Relaxed structures from a DFT study of Au on Si's site in SiC (P63mc)

They can include metastable forms and reference structures, such as a clean host or a free molecule. Learned potentials proposed many of the starting structures, and made any amorphous part.

A periodic cell (AuC48Si47, charge +1, net moment 2 μB), relaxed in HSE06:
96
Lattice="0 0 10.0772 9.2335 5.3309 0 0 10.6619 0" pbc="T T T"
C 1.718 2.777 1.81
C 7.52 8.062 1.792
C 9.196 15.807 1.8
C 0.005 5.336 1.888
C 6.141 5.321 1.886
C 3.085 5.354 1.886
C 1.531 7.999 1.884
C 4.596 8.002 1.884
C 3.081 10.664 1.889
C 6.151 10.655 1.883
C 4.633 13.322 1.885
C 7.685 13.302 1.887
Au 0 1.778 2.505
Si 4.606 4.437 2.524
Si 1.554 4.483 2.534
Si 3.075 7.118 2.525
Si 6.11 7.085 2.53
Si 1.564 9.765 2.536
Si 4.617 9.768 2.523
Si 7.702 9.802 2.533
Si 3.115 12.432 2.535
Si 6.159 12.429 2.525
Si 9.228 12.443 2.523
Si 7.651 15.07 2.533
C 1.544 4.449 4.419
C 4.614 4.441 4.414
C 0 7.108 4.414
C 3.078 7.111 4.411
C 6.152 7.106 4.415
C 1.538 9.773 4.418
C 4.617 9.773 4.414
C 7.695 9.772 4.416
C 3.083 12.44 4.42
C 6.156 12.435 4.411
C 7.69 15.097 4.417
C 0.007 1.776 4.632
Si 0.003 5.333 5.043
Si 3.083 5.338 5.043
Si 6.151 5.327 5.04
Si 1.54 7.992 5.04
Si 4.612 7.999 5.041
Si 3.082 10.662 5.043
Si 6.153 10.663 5.04
Si 4.623 13.328 5.042
Si 7.693 13.318 5.042
Si 1.571 2.685 5.069
Si 7.668 8.008 5.068
Si 9.23 15.96 5.069
C 0.002 5.332 6.926
C 3.082 5.337 6.925
C 6.154 5.328 6.923
C 1.542 7.993 6.924
C 4.614 7.997 6.924
C 7.684 8.003 6.947
C 0 10.645 6.949
C 3.078 10.662 6.927
C 6.154 10.665 6.924
C 4.622 13.326 6.924
C 7.692 13.322 6.925
C 1.555 2.674 6.951
Si 7.689 6.214 7.548
Si 0.004 3.56 7.553
Si 3.098 3.566 7.557
Si 1.543 6.219 7.558
Si 4.619 6.222 7.557
Si 0.001 8.864 7.554
Si 3.078 8.885 7.557
Si 6.142 8.894 7.552
Si 1.544 11.549 7.556
Si 7.695 11.548 7.557
Si 4.617 11.552 7.558
Si 6.157 14.213 7.557
C 0.004 3.56 9.447
C 3.1 3.567 9.439
C 7.684 6.212 9.439
C 0 8.863 9.439
C 6.139 8.895 9.437
C 1.542 6.221 9.454
C 4.619 6.224 9.452
C 3.077 8.886 9.453
C 7.695 11.548 9.453
C 1.544 11.55 9.45
C 4.618 11.551 9.454
C 6.159 14.213 9.452
Si 1.555 2.676 10.032
Si 7.687 7.997 10.008
Si 9.228 15.984 10.014
Si 0.002 5.334 10.073
Si 3.082 5.336 10.074
Si 6.149 5.326 10.072
Si 1.54 7.997 10.07
Si 4.612 7.997 10.072
Si 3.079 10.662 10.074
Si 6.155 10.664 10.069
Si 4.62 13.327 10.073
Si 7.692 13.322 10.074

A periodic cell (AuC48Si47, net moment 3 μB), relaxed in HSE06:
96
Lattice="0 0 10.0772 9.2335 5.3309 0 0 10.6619 0" pbc="T T T"
Si 4.621 2.668 0.001
Si 3.083 5.333 0
Si 6.157 5.332 0
Si 1.539 7.99 0
Si 4.614 7.998 0
Si 3.078 10.66 0
Si 6.15 10.665 0
Si 9.231 10.662 0
Si 7.695 13.324 0
C 1.724 2.772 1.808
C 7.501 8.107 1.804
C 0 10.441 1.805
C 3.09 5.346 1.889
C 6.153 5.329 1.89
C 1.546 7.974 1.888
C 4.59 8.001 1.888
C 3.081 10.659 1.889
C 6.139 10.68 1.888
C 9.232 10.665 1.889
C 4.636 13.33 1.889
C 7.686 13.302 1.888
Si 4.614 4.441 2.52
Si 1.549 4.468 2.523
Si 3.077 7.107 2.52
Si 6.123 7.106 2.521
Au 9.227 7.105 2.506
Si 1.557 9.748 2.523
Si 4.616 9.771 2.518
Si 7.681 9.801 2.522
Si 3.106 12.434 2.523
Si 6.155 12.438 2.52
Si 9.231 12.439 2.518
Si 7.677 15.078 2.522
C 1.54 4.443 4.415
C 4.616 4.442 4.414
C 0 7.107 4.413
C 3.078 7.105 4.412
C 6.151 7.11 4.415
C 1.542 9.766 4.415
C 4.616 9.774 4.413
C 7.689 9.779 4.415
C 3.08 12.439 4.415
C 6.154 12.441 4.412
C 7.695 15.1 4.415
C -0.001 1.776 4.634
Si 4.619 2.666 5.039
Si 0 5.331 5.037
Si 3.08 5.332 5.039
Si 6.156 5.331 5.035
Si 1.542 7.989 5.038
Si 4.612 7.998 5.036
Si 3.079 10.661 5.038
Si 6.151 10.668 5.037
Si 7.694 13.323 5.036
Si 1.56 2.677 5.066
Si 7.674 8.011 5.062
Si 0.003 10.637 5.062
C 3.082 5.334 6.924
C 6.158 5.332 6.922
C 1.543 7.989 6.923
C 4.613 7.996 6.922
C 7.678 8.007 6.947
C 0.001 10.642 6.948
C 3.078 10.66 6.925
C 6.152 10.668 6.923
C 9.232 10.662 6.924
C 4.622 13.329 6.924
C 7.692 13.323 6.922
C 1.554 2.673 6.951
Si 0 3.557 7.557
Si 3.095 3.563 7.559
Si 6.16 3.555 7.557
Si 1.541 6.214 7.557
Si 4.62 6.222 7.557
Si 7.695 6.219 7.556
Si 0.003 8.864 7.556
Si 3.076 8.883 7.558
Si 6.139 8.896 7.556
Si 1.543 11.547 7.557
Si 7.693 11.549 7.558
Si 4.615 11.554 7.558
C 0.001 3.559 9.449
C 3.098 3.565 9.439
C 7.693 6.218 9.447
C 0.002 8.86 9.434
C 6.135 8.898 9.435
C 1.545 11.547 9.448
C 1.542 6.215 9.453
C 4.619 6.223 9.452
C 3.075 8.882 9.452
C 7.692 11.549 9.452
C 4.615 11.555 9.453
C 6.16 14.217 9.452
Si 1.551 2.671 10.041
Si 7.679 8.005 10.04
Si 0 10.644 10.04

A periodic cell (AuC48Si47, charge -1, net moment 2 μB), relaxed in HSE06:
96
Lattice="0 0 10.0772 9.2335 5.3309 0 0 10.6619 0" pbc="T T T"
Si 4.62 2.669 0.003
Si -0.001 5.323 0.001
Si 3.083 5.332 0.003
Si 3.071 10.665 0
C 1.711 2.764 1.817
C 7.509 8.089 1.775
C 9.221 15.785 1.771
C 3.088 5.345 1.891
C 6.152 5.329 1.886
C 1.54 7.974 1.887
C 4.587 8.002 1.887
C 3.071 10.663 1.888
C 6.136 10.674 1.889
C 9.231 10.654 1.889
C 4.635 13.328 1.89
C 7.684 13.299 1.887
Si 4.616 4.442 2.518
Si 1.548 4.455 2.531
Si 3.074 7.109 2.518
Si 6.135 7.111 2.511
Si 1.533 9.76 2.513
Si 4.607 9.773 2.516
Si 7.681 9.776 2.516
Si 3.095 12.44 2.531
Si 6.155 12.435 2.518
Si 9.228 12.431 2.516
Si 7.689 15.085 2.509
Au 9.205 7.087 2.56
C 3.083 1.783 4.423
C 1.547 4.445 4.424
C 4.621 4.445 4.413
C 7.704 4.447 4.41
C 0.003 7.105 4.412
C 3.082 7.11 4.411
C 6.164 7.114 4.411
C 1.535 9.775 4.411
C 4.615 9.777 4.412
C 7.693 9.77 4.413
C 6.16 12.441 4.411
C 0.026 1.796 4.673
Si 0.002 5.325 5.034
Si 3.082 5.334 5.037
Si 6.166 5.336 5.028
Si 1.542 7.998 5.03
Si 4.622 7.999 5.031
Si 3.073 10.666 5.033
Si 6.158 10.664 5.031
Si 4.622 13.329 5.037
Si 7.699 13.331 5.03
Si 0.009 0.014 5.071
Si 1.547 2.671 5.087
Si 7.71 7.999 5.074
C 0 5.33 6.924
C 3.086 5.336 6.924
C 6.156 5.331 6.919
C 1.543 7.988 6.917
C 4.611 7.999 6.918
C 3.078 10.662 6.923
C 6.151 10.668 6.918
C 4.626 13.331 6.924
C 7.694 13.32 6.917
C 1.571 2.684 6.973
C 7.672 8.011 6.962
C 0.001 10.635 6.959
Si 1.541 0.891 7.561
Si 0.003 3.554 7.562
Si 3.099 3.565 7.57
Si 1.543 6.215 7.555
Si 4.622 6.225 7.555
Si 7.694 6.218 7.556
Si 0.002 8.862 7.554
Si 3.074 8.885 7.553
Si 6.138 8.897 7.557
Si 7.693 11.546 7.554
Si 4.615 11.555 7.555
Si 6.163 14.216 7.554
C 3.101 3.567 9.447
C 7.687 6.214 9.44
C 0 8.849 9.422
C 3.07 8.885 9.45
C 6.126 8.901 9.425
C 1.54 11.546 9.45
C 7.691 11.542 9.45
C 1.542 6.212 9.451
C 4.62 6.225 9.451
C 9.231 8.887 9.451
C 4.613 11.556 9.451
C 6.162 14.215 9.451
Si 7.673 8 10.041
Si 9.226 15.97 10.039
Si 1.543 2.667 10.056
Si 6.159 5.332 10.075
Si 1.533 7.99 10.074
Si 4.61 8.003 10.075
Si 6.147 10.66 10.075
Si 7.697 13.318 10.074

A periodic cell (AuC48Si47, charge -2, net moment 1 μB), relaxed in HSE06:
96
Lattice="0 0 10.0772 9.2335 5.3309 0 0 10.6619 0" pbc="T T T"
Si 1.559 2.679 0.006
Si 4.621 2.675 0.003
Si 0.003 5.324 0
Si 3.088 5.331 0.003
Si 1.536 7.996 0
Si 4.62 8.005 0.002
Si 3.071 10.669 0.001
Si 6.153 10.659 -0.001
Si 7.703 13.325 0.004
C 1.761 2.801 1.796
C 7.497 8.079 1.781
C 9.2 15.775 1.789
C 0.005 5.331 1.884
C 6.146 5.324 1.881
C 3.094 5.372 1.889
C 1.543 7.984 1.888
C 4.59 8.005 1.888
C 3.076 10.667 1.886
C 6.145 10.67 1.888
C 4.656 13.322 1.888
C 7.684 13.296 1.889
Au 0.021 1.786 2.504
Si 3.084 1.803 2.507
Si 1.565 4.44 2.507
Si 4.611 4.44 2.506
Si 3.077 7.119 2.511
Si 6.148 7.108 2.505
Si 1.521 9.777 2.508
Si 4.61 9.775 2.509
Si 7.693 9.758 2.506
Si 6.161 12.43 2.511
Si 9.231 12.435 2.51
Si 7.69 15.091 2.508
C 3.082 1.781 4.412
C 1.545 4.445 4.412
C 4.615 4.441 4.405
C 0.001 7.108 4.409
C 3.08 7.112 4.407
C 6.156 7.109 4.407
C 1.535 9.774 4.409
C 4.618 9.775 4.409
C 7.695 9.767 4.407
C 6.158 12.437 4.407
C 7.695 15.101 4.41
C 0.006 1.776 4.666
Si 0.004 5.324 5.023
Si 3.077 5.332 5.029
Si 6.16 5.333 5.021
Si 1.542 8 5.027
Si 4.621 7.996 5.027
Si 3.074 10.668 5.023
Si 6.162 10.661 5.026
Si 4.617 13.325 5.029
Si 7.696 13.329 5.028
Si 1.531 2.66 5.059
Si 9.231 5.347 5.059
Si 7.71 7.984 5.057
C 0.003 5.329 6.917
C 3.085 5.34 6.916
C 6.159 5.332 6.914
C 1.545 7.991 6.916
C 4.613 8 6.915
C 3.078 10.665 6.918
C 6.154 10.669 6.915
C 4.628 13.329 6.916
C 7.696 13.321 6.917
C 1.571 2.684 6.955
C 7.672 8.012 6.951
C 0.004 10.631 6.954
Si 1.539 0.895 7.562
Si 0.006 3.551 7.56
Si 3.101 3.567 7.56
Si 1.543 6.217 7.553
Si 4.623 6.225 7.551
Si 7.701 6.221 7.553
Si 0.005 8.867 7.56
Si 3.078 8.888 7.553
Si 6.144 8.896 7.557
Si 7.697 11.547 7.552
Si 4.617 11.555 7.553
Si 6.164 14.217 7.552
C 0.006 3.561 9.445
C 3.112 3.574 9.423
C 1.547 6.218 9.449
C 4.623 6.229 9.445
C 7.689 6.215 9.435
C 0.005 8.859 9.427
C 3.077 8.886 9.449
C 6.136 8.902 9.424
C 7.694 11.549 9.448
C 1.547 11.553 9.449
C 4.619 11.557 9.449
C 6.167 14.215 9.446
Si 6.162 5.334 10.075
Si 7.689 7.997 10.056
Si 9.23 15.987 10.063

A periodic cell (AuC48Si47, charge -3), relaxed in HSE06:
96
Lattice="0 0 10.0772 9.2335 5.3309 0 0 10.6619 0" pbc="T T T"
Si 1.55 2.681 0.021
Si 4.618 2.684 0.017
Si 3.088 5.336 0.018
Si 6.166 5.346 0.011
Si 1.532 7.997 0.017
Si 4.617 8.015 0.018
Si 7.684 8.011 0.02
Si 0.001 10.658 0.022
Si 3.067 10.676 0.011
Si 6.145 10.666 0.018
Si 9.232 10.657 0.011
Si 7.703 13.33 0.017
C 1.764 2.803 1.8
C 7.472 8.131 1.797
C 0 10.412 1.799
C 6.155 5.34 1.89
C 3.095 5.37 1.901
C 1.552 7.968 1.902
C 4.581 8.011 1.902
C 3.075 10.67 1.892
C 6.13 10.7 1.902
C 9.23 10.668 1.891
C 4.653 13.337 1.9
C 7.681 13.303 1.901
Au -0.001 1.786 2.503
Si 3.069 1.805 2.51
Si 1.55 4.433 2.509
Si 4.617 4.452 2.51
Si 3.076 7.117 2.516
Si 6.165 7.135 2.508
Si 1.516 9.776 2.509
Si 4.607 9.786 2.513
Si 7.678 9.762 2.508
Si 6.154 12.447 2.516
Si 9.232 12.438 2.512
Si 7.715 15.111 2.508
C 3.08 1.791 4.418
C 7.699 4.444 4.417
C 1.544 4.451 4.418
C 4.62 4.453 4.414
C 0 7.11 4.416
C 3.079 7.116 4.417
C 6.152 7.122 4.417
C 1.534 9.774 4.419
C 4.611 9.785 4.417
C 7.685 9.782 4.417
C 6.156 12.447 4.416
C -0.001 1.785 4.676
Si 4.615 2.674 5.032
Si 3.076 5.337 5.033
Si 6.169 5.346 5.025
Si 1.539 8.005 5.033
Si 4.619 8.005 5.032
Si 3.065 10.677 5.027
Si 6.156 10.67 5.033
Si 9.232 10.655 5.027
Si 7.696 13.336 5.032
Si 0.001 0.029 5.059
Si 1.52 2.663 5.058
Si 7.713 7.995 5.057
C 4.628 2.678 6.922
C 3.086 5.347 6.923
C 6.16 5.341 6.922
C 1.542 7.992 6.923
C 4.606 8.007 6.923
C 3.074 10.67 6.924
C 6.146 10.679 6.923
C 9.232 10.667 6.924
C 7.693 13.325 6.923
C 1.57 2.691 6.961
C 7.663 8.022 6.96
C 0.001 10.632 6.962
Si 1.534 0.901 7.57
Si 0.001 3.554 7.568
Si 3.098 3.573 7.57
Si 6.164 3.565 7.563
Si 1.54 6.219 7.562
Si 4.624 6.232 7.562
Si 7.703 6.232 7.569
Si 0.002 8.87 7.572
Si 3.071 8.894 7.563
Si 6.137 8.905 7.569
Si 4.61 11.565 7.562
Si 7.693 11.552 7.562
C 3.109 3.58 9.431
C 0.003 8.859 9.433
C 6.127 8.912 9.43
C 1.544 0.896 9.453
C 0.001 3.567 9.45
C 6.167 3.562 9.457
C 1.546 6.22 9.457
C 4.622 6.238 9.456
C 7.693 6.226 9.451
C 3.071 8.892 9.457
C 4.614 11.568 9.456
C 7.689 11.552 9.456

A periodic cell (AuC48Si47, charge +3), relaxed in DD-RSH-CAM:
96
Lattice="0 0 10.0772 9.2335 5.3309 0 0 10.6619 0" pbc="T T T"
C 1.691 2.752 1.814
C 7.509 8.112 1.804
C 0.009 10.449 1.805
C 4.614 2.669 1.88
C 0.001 5.345 1.883
C 3.081 5.329 1.88
C 6.149 5.327 1.888
C 1.536 7.986 1.877
C 4.596 8.003 1.881
C 3.091 10.655 1.883
C 6.143 10.668 1.877
C 7.69 13.307 1.882
Si 4.61 4.439 2.535
Si 3.078 7.108 2.535
Si 6.097 7.081 2.545
Au 9.211 7.098 2.494
Si 1.605 9.74 2.548
Si 4.625 9.765 2.529
Si 7.698 9.846 2.546
Si 6.156 12.439 2.535
Si 9.231 12.449 2.53
Si 7.643 15.068 2.546
Si 1.533 4.506 2.55
Si 3.132 12.399 2.551
C 4.615 4.442 4.418
C 1.542 4.452 4.421
C 0.001 7.111 4.416
C 3.079 7.105 4.415
C 6.146 7.107 4.42
C 1.549 9.764 4.421
C 4.62 9.772 4.416
C 7.692 9.787 4.42
C 3.088 12.434 4.422
C 6.154 12.441 4.415
C 7.689 15.096 4.421
C 0.002 1.778 4.603
Si 1.543 7.983 5.048
Si 4.606 8.001 5.048
Si 6.147 10.671 5.048
Si 7.693 13.315 5.049
Si 1.602 2.701 5.059
Si 0.002 5.344 5.051
Si 3.088 5.337 5.05
Si 6.148 5.326 5.051
Si 7.635 8.035 5.056
Si 0.004 10.591 5.057
Si 3.09 10.655 5.052
Si 4.628 13.333 5.05
C 1.54 2.665 6.939
C 0 5.338 6.928
C 3.079 5.334 6.93
C 6.153 5.329 6.929
C 1.542 7.994 6.929
C 4.615 7.994 6.929
C 7.697 7.997 6.936
C 0.002 10.661 6.938
C 3.084 10.657 6.929
C 6.156 10.665 6.929
C 4.62 13.326 6.931
C 7.691 13.326 6.93
Si 0.002 3.571 7.541
Si 3.094 3.563 7.548
Si 7.683 6.213 7.542
Si 0.001 8.865 7.545
Si 6.141 8.895 7.545
Si 1.554 11.542 7.541
Si 1.542 6.22 7.559
Si 4.617 6.22 7.561
Si 3.079 8.882 7.559
Si 4.62 11.551 7.559
Si 7.694 11.552 7.56
Si 6.156 14.214 7.561
C 0.001 3.564 9.44
C 7.688 6.215 9.443
C 6.138 8.893 9.445
C 1.549 11.544 9.439
C 9.232 14.196 9.446
C 3.091 3.561 9.452
C 6.156 3.553 9.457
C 1.54 6.219 9.454
C 4.618 6.22 9.456
C 3.077 8.886 9.453
C 7.695 11.549 9.454
C 4.617 11.551 9.453
Si 1.536 2.663 9.988
Si 7.691 8.001 9.989
Si 0.003 10.657 9.989
Si 0.001 5.343 10.067
Si 3.076 5.338 10.068
Si 6.147 5.325 10.07
Si 1.547 7.993 10.064
Si 4.608 7.992 10.068
Si 3.089 10.656 10.067
Si 6.156 10.671 10.064
Si 4.622 13.321 10.068
Si 7.686 13.321 10.069

A periodic cell (AuC48Si47, charge +2, net moment 1 μB), relaxed in DD-RSH-CAM:
96
Lattice="0 0 10.0772 9.2335 5.3309 0 0 10.6619 0" pbc="T T T"
C 1.726 2.776 1.777
C 7.513 8.092 1.822
C 9.224 15.792 1.828
C 0.005 5.343 1.885
C 3.088 5.348 1.879
C 6.149 5.326 1.889
C 1.536 7.994 1.882
C 4.599 8.004 1.885
C 3.089 10.66 1.884
C 6.15 10.664 1.881
C 4.632 13.328 1.879
C 7.691 13.308 1.887
Au 0.023 1.792 2.504
Si 4.61 4.439 2.526
Si 1.552 4.493 2.525
Si 3.08 7.114 2.53
Si 6.103 7.082 2.545
Si 1.593 9.752 2.549
Si 4.623 9.768 2.526
Si 7.704 9.831 2.546
Si 3.127 12.423 2.525
Si 6.16 12.437 2.53
Si 9.232 12.447 2.527
Si 7.646 15.069 2.547
C 1.535 4.443 4.409
C 4.61 4.438 4.414
C 3.072 7.105 4.413
C 6.137 7.104 4.423
C 1.54 9.767 4.425
C 4.617 9.769 4.415
C 7.69 9.776 4.423
C 3.078 12.434 4.409
C 6.151 12.435 4.413
C 9.23 12.44 4.416
C 7.681 15.089 4.425
C 9.196 7.083 4.612
Si 1.574 2.684 5.045
Si 0.001 5.337 5.044
Si 3.079 5.333 5.04
Si 6.142 5.323 5.048
Si 1.538 7.985 5.047
Si 4.6 7.998 5.047
Si 3.084 10.658 5.045
Si 6.146 10.665 5.046
Si 4.62 13.326 5.04
Si 7.688 13.311 5.048
Si 7.635 8.016 5.067
Si 9.222 15.929 5.07
C 1.534 2.662 6.93
C 3.076 5.334 6.921
C 6.151 5.328 6.928
C 1.54 7.994 6.93
C 4.613 7.994 6.93
C 7.686 7.999 6.947
C -0.001 10.651 6.949
C 3.083 10.658 6.925
C 6.155 10.663 6.93
C 9.232 10.666 6.924
C 4.62 13.324 6.921
C 7.692 13.325 6.931
Si -0.001 3.567 7.545
Si 3.095 3.563 7.538
Si 1.551 11.541 7.546
Si 1.54 6.219 7.558
Si 4.614 6.219 7.558
Si 7.685 6.213 7.551
Si 0.001 8.867 7.558
Si 3.078 8.883 7.559
Si 6.141 8.893 7.556
Si 4.618 11.551 7.558
Si 7.694 11.551 7.56
Si 6.155 14.213 7.559
C 0.008 3.564 9.441
C 3.102 3.567 9.423
C 7.691 6.217 9.449
C 1.552 11.552 9.442
C 1.542 6.222 9.453
C 4.62 6.223 9.453
C 0.002 8.872 9.456
C 3.081 8.886 9.454
C 6.145 8.893 9.453
C 4.621 11.552 9.453
C 7.697 11.552 9.454
C 6.16 14.216 9.454
Si 0.007 0.004 10.012
Si 1.561 2.679 10
Si 7.701 8.001 10.009
Si 0.002 5.34 10.07
Si 3.081 5.336 10.065
Si 6.15 5.327 10.073
Si 1.547 7.996 10.07
Si 4.613 7.993 10.074
Si 3.087 10.659 10.069
Si 6.159 10.67 10.07
Si 4.622 13.327 10.065
Si 7.69 13.326 10.075

A periodic cell (AuC48Si47, charge +1, net moment 2 μB), relaxed in DD-RSH-CAM:
96
Lattice="0 0 10.0772 9.2335 5.3309 0 0 10.6619 0" pbc="T T T"
C 1.729 2.783 1.804
C 7.508 8.068 1.788
C 9.195 15.794 1.794
C 0.005 5.336 1.888
C 6.141 5.321 1.886
C 3.086 5.354 1.886
C 1.531 7.998 1.883
C 4.595 8.003 1.884
C 3.082 10.664 1.888
C 6.15 10.655 1.883
C 4.634 13.322 1.885
C 7.686 13.301 1.886
Si 4.606 4.436 2.524
Si 1.555 4.483 2.534
Si 3.075 7.118 2.525
Si 6.108 7.083 2.532
Au 9.23 7.107 2.503
Si 1.566 9.765 2.537
Si 4.616 9.768 2.524
Si 7.703 9.803 2.535
Si 3.116 12.432 2.535
Si 6.159 12.429 2.526
Si 9.228 12.442 2.524
Si 7.65 15.069 2.533
C 1.544 4.449 4.42
C 4.614 4.441 4.414
C 0 7.108 4.414
C 3.078 7.111 4.412
C 6.151 7.106 4.416
C 1.538 9.773 4.419
C 4.617 9.773 4.415
C 7.695 9.772 4.417
C 3.083 12.44 4.42
C 6.156 12.435 4.412
C 7.69 15.097 4.417
C 0.006 1.777 4.646
Si 0.003 5.334 5.043
Si 3.083 5.338 5.042
Si 6.151 5.327 5.04
Si 1.54 7.992 5.04
Si 4.612 7.999 5.041
Si 3.081 10.662 5.043
Si 6.153 10.663 5.041
Si 4.624 13.328 5.041
Si 7.693 13.318 5.041
Si 1.571 2.685 5.069
Si 7.666 8.009 5.069
Si 9.23 15.96 5.069
C 0.002 5.332 6.926
C 3.082 5.337 6.925
C 6.154 5.328 6.923
C 1.542 7.993 6.924
C 4.614 7.997 6.924
C 7.683 8.003 6.949
C 0 10.644 6.949
C 3.078 10.662 6.927
C 6.154 10.666 6.925
C 4.622 13.326 6.924
C 7.691 13.322 6.925
C 1.555 2.674 6.951
Si 7.689 6.214 7.548
Si 0.004 3.56 7.553
Si 3.098 3.566 7.557
Si 1.543 6.219 7.558
Si 4.619 6.222 7.557
Si 0.001 8.864 7.553
Si 3.078 8.885 7.557
Si 6.141 8.895 7.553
Si 1.544 11.549 7.555
Si 7.695 11.548 7.557
Si 4.616 11.552 7.558
Si 6.158 14.213 7.557
C 0.004 3.56 9.447
C 3.101 3.568 9.438
C 7.684 6.212 9.439
C 0 8.862 9.438
C 6.138 8.896 9.438
C 1.544 11.55 9.45
C 1.543 6.22 9.454
C 4.619 6.224 9.452
C 3.077 8.887 9.453
C 7.696 11.547 9.453
C 4.618 11.551 9.454
C 6.16 14.213 9.452
Si 1.556 2.676 10.03
Si 7.687 7.996 10.007
Si 9.228 15.983 10.012
Si 0.002 5.334 10.073
Si 3.082 5.336 10.074
Si 6.149 5.325 10.071
Si 1.541 7.997 10.07
Si 4.612 7.997 10.072
Si 3.079 10.662 10.074
Si 6.155 10.664 10.069
Si 4.621 13.327 10.073
Si 7.692 13.322 10.074

A periodic cell (AuC48Si47, net moment 3 μB), relaxed in DD-RSH-CAM:
96
Lattice="0 0 10.0772 9.2335 5.3309 0 0 10.6619 0" pbc="T T T"
Si 4.622 2.669 0
Si 3.083 5.333 0
Si 6.157 5.332 0
Si 1.539 7.99 -0.001
Si 4.613 7.999 0
Si 3.078 10.66 -0.001
Si 6.15 10.665 -0.001
Si 9.231 10.662 0
Si 7.694 13.323 0
C 1.735 2.778 1.804
C 7.491 8.113 1.8
C 0 10.428 1.801
C 3.091 5.347 1.888
C 6.153 5.329 1.89
C 1.546 7.973 1.888
C 4.589 8.002 1.888
C 3.081 10.659 1.889
C 6.138 10.681 1.888
C 9.232 10.665 1.889
C 4.637 13.33 1.889
C 7.686 13.301 1.888
Si 4.614 4.441 2.52
Si 1.55 4.47 2.524
Si 3.077 7.107 2.52
Si 6.121 7.106 2.522
Au 9.227 7.105 2.507
Si 1.557 9.747 2.523
Si 4.615 9.772 2.518
Si 7.68 9.803 2.523
Si 3.107 12.434 2.524
Si 6.155 12.438 2.52
Si 9.231 12.439 2.518
Si 7.676 15.076 2.522
C 1.54 4.444 4.416
C 4.616 4.442 4.414
C 0 7.107 4.413
C 3.078 7.105 4.412
C 6.151 7.11 4.415
C 1.542 9.766 4.415
C 4.616 9.774 4.413
C 7.689 9.779 4.416
C 3.081 12.439 4.416
C 6.154 12.441 4.412
C 7.694 15.1 4.415
C -0.001 1.776 4.647
Si 4.619 2.666 5.039
Si 0 5.331 5.037
Si 3.08 5.332 5.039
Si 6.156 5.331 5.035
Si 1.542 7.989 5.037
Si 4.612 7.998 5.036
Si 3.079 10.661 5.038
Si 6.151 10.668 5.037
Si 7.694 13.323 5.036
Si 1.562 2.678 5.066
Si 7.673 8.011 5.063
Si 0.003 10.635 5.063
C 3.082 5.334 6.924
C 6.158 5.332 6.922
C 1.543 7.988 6.923
C 4.612 7.996 6.922
C 7.678 8.007 6.948
C 0.001 10.642 6.949
C 3.078 10.66 6.925
C 6.152 10.668 6.923
C 9.232 10.662 6.924
C 4.623 13.329 6.924
C 7.692 13.323 6.922
C 1.554 2.673 6.952
Si 0 3.557 7.558
Si 3.095 3.563 7.559
Si 1.541 6.214 7.557
Si 4.62 6.222 7.557
Si 7.695 6.219 7.556
Si 0.003 8.863 7.556
Si 3.076 8.883 7.558
Si 6.139 8.897 7.556
Si 1.543 11.547 7.557
Si 7.693 11.549 7.557
Si 4.615 11.554 7.558
Si 6.16 14.217 7.557
C 0.001 3.559 9.449
C 3.099 3.566 9.438
C 7.693 6.218 9.448
C 0.002 8.859 9.434
C 6.134 8.899 9.434
C 1.545 11.547 9.449
C 1.542 6.215 9.453
C 4.62 6.223 9.452
C 3.075 8.883 9.452
C 7.692 11.549 9.452
C 4.615 11.555 9.453
C 6.161 14.217 9.452
Si 1.552 2.672 10.039
Si 7.678 8.005 10.038
Si 0 10.643 10.038

A periodic cell (AuC48Si47, charge -1, net moment 2 μB), relaxed in DD-RSH-CAM:
96
Lattice="0 0 10.0772 9.2335 5.3309 0 0 10.6619 0" pbc="T T T"
Si 4.62 2.67 0.001
Si 0 5.322 0.001
Si 3.085 5.331 0.001
Si 3.071 10.666 0.001
C 1.721 2.77 1.797
C 7.502 8.101 1.775
C 9.229 15.774 1.772
C -0.001 5.327 1.89
C 3.091 5.347 1.89
C 6.154 5.33 1.888
C 1.542 7.974 1.888
C 4.588 8.002 1.888
C 3.075 10.662 1.889
C 6.137 10.676 1.888
C 4.637 13.329 1.889
C 7.686 13.299 1.888
Si 4.616 4.442 2.517
Si 1.549 4.455 2.524
Si 3.075 7.109 2.518
Si 6.135 7.112 2.513
Si 1.539 9.758 2.514
Si 4.609 9.774 2.516
Si 7.682 9.781 2.515
Si 3.095 12.44 2.523
Si 6.155 12.435 2.518
Si 9.23 12.433 2.516
Si 7.69 15.085 2.512
Au 9.211 7.091 2.567
C 3.079 1.781 4.418
C 1.543 4.442 4.418
C 4.618 4.444 4.412
C 0.001 7.106 4.411
C 3.079 7.11 4.41
C 6.16 7.113 4.412
C 1.534 9.775 4.412
C 4.615 9.775 4.412
C 7.693 9.77 4.413
C 6.157 12.439 4.41
C 7.701 15.106 4.411
C 0.011 1.787 4.697
Si 4.619 2.666 5.034
Si 0.001 5.326 5.032
Si 3.08 5.333 5.034
Si 6.163 5.335 5.029
Si 1.54 7.998 5.031
Si 4.619 7.997 5.032
Si 3.074 10.665 5.032
Si 6.157 10.662 5.032
Si 7.696 13.329 5.032
Si 0.004 0.01 5.077
Si 1.539 2.667 5.084
Si 7.704 7.997 5.078
C 0 5.329 6.922
C 3.084 5.336 6.921
C 6.157 5.331 6.92
C 1.541 7.989 6.918
C 4.61 7.999 6.919
C 3.076 10.662 6.922
C 6.15 10.667 6.919
C 4.625 13.329 6.921
C 7.693 13.32 6.919
C 1.569 2.683 6.97
C 7.669 8.012 6.964
C 0.001 10.632 6.963
Si 1.541 0.889 7.562
Si 0.002 3.554 7.563
Si 3.099 3.566 7.565
Si 1.542 6.215 7.554
Si 4.621 6.224 7.553
Si 7.695 6.219 7.559
Si 0.001 8.862 7.558
Si 3.073 8.885 7.553
Si 6.137 8.896 7.56
Si 7.693 11.545 7.553
Si 4.615 11.555 7.554
Si 6.162 14.216 7.553
C 0.001 3.556 9.45
C 3.106 3.569 9.438
C 7.691 6.216 9.444
C 0 8.85 9.426
C 6.127 8.901 9.428
C 1.542 11.549 9.449
C 7.692 11.542 9.45
C 1.543 6.212 9.451
C 4.621 6.226 9.45
C 3.07 8.886 9.45
C 4.613 11.556 9.451
C 6.164 14.215 9.451
Si 7.677 8.003 10.042
Si 9.231 15.972 10.042
Si 1.549 2.67 10.05
Si 6.16 5.333 10.076
Si 1.534 7.989 10.075
Si 4.61 8.004 10.076
Si 6.147 10.661 10.076
Si 7.698 13.318 10.076
